Relaxed structures from a DFT study of these cases:
- Ti in place of one Si atom in the top plane of the Ru/Si-terminated CsCl-type RuSi(110) surface
- Ti in place of one Si atom 2.1 Å below the Ru/Si-terminated CsCl-type RuSi(110) surface
- Ti in place of one Si atom 4.2 Å below the Ru/Si-terminated CsCl-type RuSi(110) surface

They can include metastable forms, forms that only their symmetry keeps from distorting, and reference structures, such as a clean host or a free molecule. Many lattices were held, and may come from another functional. Learned potentials proposed many of the starting structures, and made any amorphous part.

A slab (36 Ru, 35 Si and 1 Ti atoms), relaxed in rev-vdW-DF2 with the first 24 atoms held:
72
Lattice="8.7915 0 0 -2.9305 8.2887 0 0 0 23.9" pbc="T T F"
Ru 4.396 0 5.5
Si 1.954 0.691 5.5
Ru -0.488 1.381 5.5
Si 5.861 2.072 5.5
Ru 3.419 2.763 5.5
Si 0.977 3.454 5.5
Ru -1.465 4.144 5.5
Si 4.884 4.835 5.5
Ru 2.442 5.526 5.5
Si 0 6.216 5.5
Ru -2.442 6.907 5.5
Si 3.907 7.598 5.5
Si 0 0 7.572
Ru 6.349 0.691 7.572
Si 3.907 1.381 7.572
Ru 1.465 2.072 7.572
Si -0.977 2.763 7.572
Ru 5.373 3.454 7.572
Si 2.93 4.144 7.572
Ru 0.488 4.835 7.572
Si -1.954 5.526 7.572
Ru 4.396 6.216 7.572
Si 1.954 6.907 7.572
Ru -0.489 7.598 7.572
Ru 4.396 0 9.632
Si 1.952 0.689 9.647
Ru -0.478 1.384 9.626
Si 5.864 2.067 9.643
Ru 3.409 2.757 9.629
Si 0.979 3.451 9.644
Ru -1.465 4.144 9.617
Si 4.883 4.837 9.644
Ru 2.452 5.531 9.629
Si -0.002 6.221 9.643
Ru 6.339 6.904 9.627
Si 3.909 7.599 9.647
Ru 6.374 0.694 11.69
Si 3.908 1.381 11.726
Ru 1.457 2.07 11.721
Si 7.809 2.773 11.712
Ru 5.363 3.45 11.673
Si 2.931 4.143 11.718
Ru 0.498 4.837 11.673
Si -1.947 5.514 11.713
Ru 4.404 6.217 11.722
Si 1.954 6.906 11.726
Ru -0.512 7.593 11.69
Si -2.93 8.288 11.738
Ru 3.445 2.768 13.723
Ru -1.465 4.143 13.681
Ru 2.418 5.517 13.724
Ru 1.467 8.287 13.676
Ru 8.288 1.379 13.757
Si 5.856 2.079 13.828
Si 0.966 3.475 13.816
Si 4.895 4.812 13.817
Si 0.006 6.209 13.828
Ru -2.426 6.908 13.758
Si 1.954 0.691 13.875
Si 3.908 7.595 13.875
Ru 6.242 0.685 15.771
Ru 1.497 2.154 15.755
Ru 5.436 3.475 15.767
Ru 0.425 4.813 15.767
Ru 4.364 6.134 15.755
Ru -0.38 7.603 15.771
Si 3.872 1.482 15.945
Si 1.99 6.806 15.944
Ti 0.001 0 15.978
Si 7.821 2.659 16.015
Si 2.931 4.144 16.015
Si -1.959 5.629 16.015

A slab (36 Ru, 35 Si and 1 Ti atoms), relaxed in rev-vdW-DF2 with the first 24 atoms held:
72
Lattice="8.7915 0 0 -2.9305 8.2887 0 0 0 23.9" pbc="T T F"
Ru 4.396 0 5.5
Si 1.954 0.691 5.5
Ru -0.488 1.381 5.5
Si 5.861 2.072 5.5
Ru 3.419 2.763 5.5
Si 0.977 3.454 5.5
Ru -1.465 4.144 5.5
Si 4.884 4.835 5.5
Ru 2.442 5.526 5.5
Si 0 6.216 5.5
Ru -2.442 6.907 5.5
Si 3.907 7.598 5.5
Si 0 0 7.572
Ru 6.349 0.691 7.572
Si 3.907 1.381 7.572
Ru 1.465 2.072 7.572
Si -0.977 2.763 7.572
Ru 5.373 3.454 7.572
Si 2.93 4.144 7.572
Ru 0.488 4.835 7.572
Si -1.954 5.526 7.572
Ru 4.396 6.216 7.572
Si 1.954 6.907 7.572
Ru -0.489 7.598 7.572
Ru 4.394 0.001 9.631
Si 1.954 0.691 9.64
Ru -0.487 1.381 9.631
Si 5.856 2.066 9.646
Ru 3.416 2.761 9.631
Si 0.974 3.461 9.637
Ru 7.322 4.142 9.629
Si 4.884 4.835 9.641
Ru 2.446 5.528 9.629
Si 0.003 6.208 9.637
Ru -2.439 6.91 9.631
Si 3.912 7.603 9.646
Ru 6.349 0.69 11.694
Ru 1.456 2.095 11.668
Si 7.809 2.766 11.725
Ru 5.365 3.449 11.693
Si 2.93 4.153 11.723
Ru 0.489 4.835 11.697
Si 6.839 5.515 11.723
Ru 4.404 6.221 11.692
Si 1.96 6.903 11.725
Ru -0.479 7.574 11.668
Si 0.03 0.012 11.759
Si 3.878 1.368 11.759
Ru 8.251 1.39 13.746
Ru 3.443 2.802 13.744
Ru 7.322 4.14 13.731
Ru 2.448 5.528 13.731
Ru 6.327 6.865 13.743
Ru 1.518 8.278 13.747
Si 5.851 2.085 13.848
Si 0.985 3.42 13.837
Si 4.885 4.834 13.846
Si -0.007 6.247 13.836
Si 3.919 7.583 13.848
Ti 1.954 0.69 13.871
Ru 6.35 0.69 15.784
Ru 1.443 2.114 15.846
Ru 5.353 3.451 15.785
Ru 0.49 4.834 15.754
Ru 4.417 6.217 15.785
Ru -0.466 7.554 15.846
Si 0.034 0.011 15.904
Si 3.874 1.368 15.905
Si 7.788 2.789 15.967
Si 2.927 4.179 15.969
Si 6.843 5.489 15.969
Si 1.982 6.88 15.966

A slab (36 Ru, 35 Si and 1 Ti atoms), relaxed in rev-vdW-DF2 with the first 24 atoms held:
72
Lattice="8.7915 0 0 -2.9305 8.2887 0 0 0 23.9" pbc="T T F"
Ru 4.396 0 5.5
Si 1.954 0.691 5.5
Ru -0.488 1.381 5.5
Si 5.861 2.072 5.5
Ru 3.419 2.763 5.5
Si 0.977 3.454 5.5
Ru -1.465 4.144 5.5
Si 4.884 4.835 5.5
Ru 2.442 5.526 5.5
Si 0 6.216 5.5
Ru -2.442 6.907 5.5
Si 3.907 7.598 5.5
Si 0 0 7.572
Ru 6.349 0.691 7.572
Si 3.907 1.381 7.572
Ru 1.465 2.072 7.572
Si -0.977 2.763 7.572
Ru 5.373 3.454 7.572
Si 2.93 4.144 7.572
Ru 0.488 4.835 7.572
Si -1.954 5.526 7.572
Ru 4.396 6.216 7.572
Si 1.954 6.907 7.572
Ru -0.489 7.598 7.572
Ru 4.396 0 9.636
Si 1.954 0.682 9.644
Ru -0.484 1.385 9.629
Si 5.867 2.068 9.644
Ru 3.425 2.74 9.604
Ru -1.465 4.145 9.632
Ru 2.436 5.55 9.604
Si -0.006 6.222 9.644
Ru 6.345 6.904 9.629
Si 3.907 7.607 9.644
Si 0.999 3.464 9.671
Si 4.862 4.825 9.671
Si 0 0 11.734
Ru 6.347 0.69 11.699
Si 3.899 1.407 11.734
Ru 1.439 2.036 11.707
Si -0.97 2.753 11.734
Ru 5.414 3.442 11.706
Ru 0.447 4.847 11.705
Si 6.831 5.537 11.734
Ru 4.422 6.253 11.707
Si 1.962 6.882 11.734
Ru -0.486 7.599 11.699
Ti 2.931 4.145 11.759
Ru 4.396 0.001 13.726
Ru 8.301 1.381 13.742
Ru -1.464 4.145 13.734
Ru -2.44 6.907 13.742
Ru 3.431 2.725 13.795
Si 0.998 3.464 13.831
Si 4.864 4.826 13.831
Ru 2.43 5.564 13.795
Si 1.953 0.68 13.853
Si 5.869 2.066 13.852
Si -0.007 6.223 13.852
Si 3.908 7.61 13.853
Ru 6.349 0.691 15.786
Ru 1.458 2.073 15.778
Ru 5.378 3.459 15.778
Ru 0.484 4.831 15.779
Ru 4.403 6.216 15.778
Ru -0.488 7.599 15.786
Si 0 0.001 15.963
Si 3.913 1.364 15.985
Si 7.813 2.764 15.955
Si 2.931 4.145 15.973
Si -1.951 5.525 15.954
Si 1.948 6.926 15.985
